Relaxed surfaces of Na4TiO4 (P-1)

Miller indices refer to the conventional cell with roughly a = 5.7 Å, b = 5.8 Å, c = 8.7 Å, alpha = 87.0°, beta = 70.8°, gamma = 67.9°. A slab's termination, or an adsorbate's site, needn't be the most stable one. Unless it was free, the lattice is the bulk crystal's, which may come from another functional.

A (011) slab with H added as an adsorbate (1 H, 16 Na, 16 O and 4 Ti atoms, net moment 0.3 μB), relaxed in RPBE with the first 21 atoms held:
37
Lattice="5.8905 0 0 -0.8723 10.1975 0 0 0 23.5727" pbc="T T F"
Na -0.524 9.692 6.597
Na 0.57 5.063 6.664
O 0.266 7.392 6.736
O 5.504 1.74 6.987
Na 3.954 3.355 7.343
Na 2.132 8.493 7.613
O 2.153 0.531 7.894
O 1.825 3.649 7.906
Ti 1.028 1.98 8.104
Ti -0.482 7.166 8.395
O 4.736 5.433 8.49
O 4.185 8.528 8.682
Na 4.275 0.61 9
Na 2.473 5.459 9.28
O 0.932 7.419 9.574
O 0.345 1.844 9.838
Na 0.456 9.781 9.957
Na -0.176 4.136 10.261
Na 2.962 8.14 10.811
Na 2.33 2.495 11.116
O 3.314 0.235 11.235
O 1.802 4.82 11.471
Na 0.358 6.786 11.749
Na 5.301 1.474 12.033
O 4.394 3.66 12.407
O 4 6.752 12.396
Ti 3.222 5.1 12.638
Ti 2.57 0.075 12.916
O 0.933 8.659 13.108
O 1.5 1.509 13.152
Na 0.562 3.856 13.455
Na 4.683 8.483 13.877
O 4.102 0.352 14.165
O 2.45 4.906 14.291
Na 3.241 2.711 14.499
Na 1.884 7.025 14.95
H 3.994 0.017 15.079

A (011) slab with H added as an adsorbate (1 H, 16 Na, 16 O and 4 Ti atoms, net moment 0.3 μB), relaxed in RPBE with the first 21 atoms held:
37
Lattice="5.8905 0 0 -0.8723 10.1975 0 0 0 23.5727" pbc="T T F"
Na -0.524 9.692 6.597
Na 0.57 5.063 6.664
O 0.266 7.392 6.736
O 5.504 1.74 6.987
Na 3.954 3.355 7.343
Na 2.132 8.493 7.613
O 2.153 0.531 7.894
O 1.825 3.649 7.906
Ti 1.028 1.98 8.104
Ti -0.482 7.166 8.395
O 4.736 5.433 8.49
O 4.185 8.528 8.682
Na 4.275 0.61 9
Na 2.473 5.459 9.28
O 0.932 7.419 9.574
O 0.345 1.844 9.838
Na 0.456 9.781 9.957
Na -0.176 4.136 10.261
Na 2.962 8.14 10.811
Na 2.33 2.495 11.116
O 3.314 0.235 11.235
O 1.831 4.812 11.504
Na 0.425 6.807 11.765
Na 5.264 1.493 11.959
O 4.445 3.642 12.377
O 4.078 6.737 12.383
Ti 3.288 5.088 12.636
Ti 1.969 10.17 12.999
O 1.2 8.561 13.263
O 1.517 1.458 13.405
Na 0.551 4.093 13.534
O 4.327 0.312 13.939
Na 4.774 8.475 13.922
H 0.819 1.128 14.004
O 2.577 4.878 14.309
Na 3.443 2.689 14.581
Na 2.005 6.991 14.981

A (011) slab (16 Na, 16 O and 4 Ti atoms), relaxed in RPBE with the first 21 atoms held:
36
Lattice="5.8905 0 0 -0.8723 10.1975 0 0 0 23.5727" pbc="T T F"
Na -0.524 9.692 6.597
Na 0.57 5.063 6.664
O 0.266 7.392 6.736
O 5.504 1.74 6.987
Na 3.954 3.355 7.343
Na 2.132 8.493 7.613
O 2.153 0.531 7.894
O 1.825 3.649 7.906
Ti 1.028 1.98 8.104
Ti -0.482 7.166 8.395
O 4.736 5.433 8.49
O 4.185 8.528 8.682
Na 4.275 0.61 9
Na 2.473 5.459 9.28
O 0.932 7.419 9.574
O 0.345 1.844 9.838
Na 0.456 9.781 9.957
Na -0.176 4.136 10.261
Na 2.962 8.14 10.811
Na 2.33 2.495 11.116
O 3.314 0.235 11.235
O 1.856 4.859 11.499
Na 0.316 6.819 11.795
Na 5.275 1.471 12.074
O 4.492 3.749 12.394
O 3.944 6.845 12.582
Ti 3.27 5.114 12.678
Ti 2.633 0.101 12.971
O 1.509 1.551 13.179
O 0.962 8.631 13.174
Na 0.657 3.787 13.459
Na 4.726 8.923 13.732
O 4.05 0.343 14.084
O 2.522 4.889 14.337
Na 2.219 7.216 14.411
Na 3.314 2.588 14.475

A (011) slab with H2O added as an adsorbate (2 H, 16 Na, 17 O and 4 Ti atoms), relaxed in RPBE with the first 21 atoms held:
39
Lattice="5.8905 0 0 -0.8723 10.1975 0 0 0 23.5727" pbc="T T F"
Na -0.524 9.692 6.597
Na 0.57 5.063 6.664
O 0.266 7.392 6.736
O 5.504 1.74 6.987
Na 3.954 3.355 7.343
Na 2.132 8.493 7.613
O 2.153 0.531 7.894
O 1.825 3.649 7.906
Ti 1.028 1.98 8.104
Ti -0.482 7.166 8.395
O 4.736 5.433 8.49
O 4.185 8.528 8.682
Na 4.275 0.61 9
Na 2.473 5.459 9.28
O 0.932 7.419 9.574
O 0.345 1.844 9.838
Na 0.456 9.781 9.957
Na -0.176 4.136 10.261
Na 2.962 8.14 10.811
Na 2.33 2.495 11.116
O 3.314 0.235 11.235
O 1.826 4.841 11.481
Na 0.349 6.801 11.78
Na 5.274 1.448 12.071
O 4.439 3.7 12.394
O 3.977 6.792 12.502
Ti 3.243 5.102 12.659
Ti 2.603 0.091 12.946
O 1.482 1.523 13.153
O 0.992 8.629 13.151
Na 0.614 3.802 13.433
Na 4.744 8.675 13.827
O 4.025 0.377 14.134
O 2.484 4.881 14.312
Na 3.27 2.628 14.455
Na 2.19 7.178 14.661
H 3.234 9.738 15.12
O 3.397 8.799 15.799
H 3.641 9.096 16.686

A (011) slab with H2O added as an adsorbate (2 H, 16 Na, 17 O and 4 Ti atoms), relaxed in RPBE with the first 21 atoms held:
39
Lattice="5.8905 0 0 -0.8723 10.1975 0 0 0 23.5727" pbc="T T F"
Na -0.524 9.692 6.597
Na 0.57 5.063 6.664
O 0.266 7.392 6.736
O 5.504 1.74 6.987
Na 3.954 3.355 7.343
Na 2.132 8.493 7.613
O 2.153 0.531 7.894
O 1.825 3.649 7.906
Ti 1.028 1.98 8.104
Ti -0.482 7.166 8.395
O 4.736 5.433 8.49
O 4.185 8.528 8.682
Na 4.275 0.61 9
Na 2.473 5.459 9.28
O 0.932 7.419 9.574
O 0.345 1.844 9.838
Na 0.456 9.781 9.957
Na -0.176 4.136 10.261
Na 2.962 8.14 10.811
Na 2.33 2.495 11.116
O 3.314 0.235 11.235
O 1.814 4.831 11.467
Na 0.366 6.795 11.772
Na 5.28 1.447 12.07
O 4.415 3.674 12.396
O 4.003 6.761 12.442
Ti 3.233 5.098 12.643
Ti 2.59 0.088 12.931
O 1.483 1.514 13.137
O 0.998 8.642 13.135
Na 0.592 3.823 13.428
Na 4.775 8.517 13.939
O 4.053 0.448 14.142
O 2.463 4.893 14.294
Na 3.244 2.67 14.498
Na 2.174 7.153 14.825
H 3.275 9.988 14.931
O 3.509 8.651 15.793
H 3.772 8.819 16.707
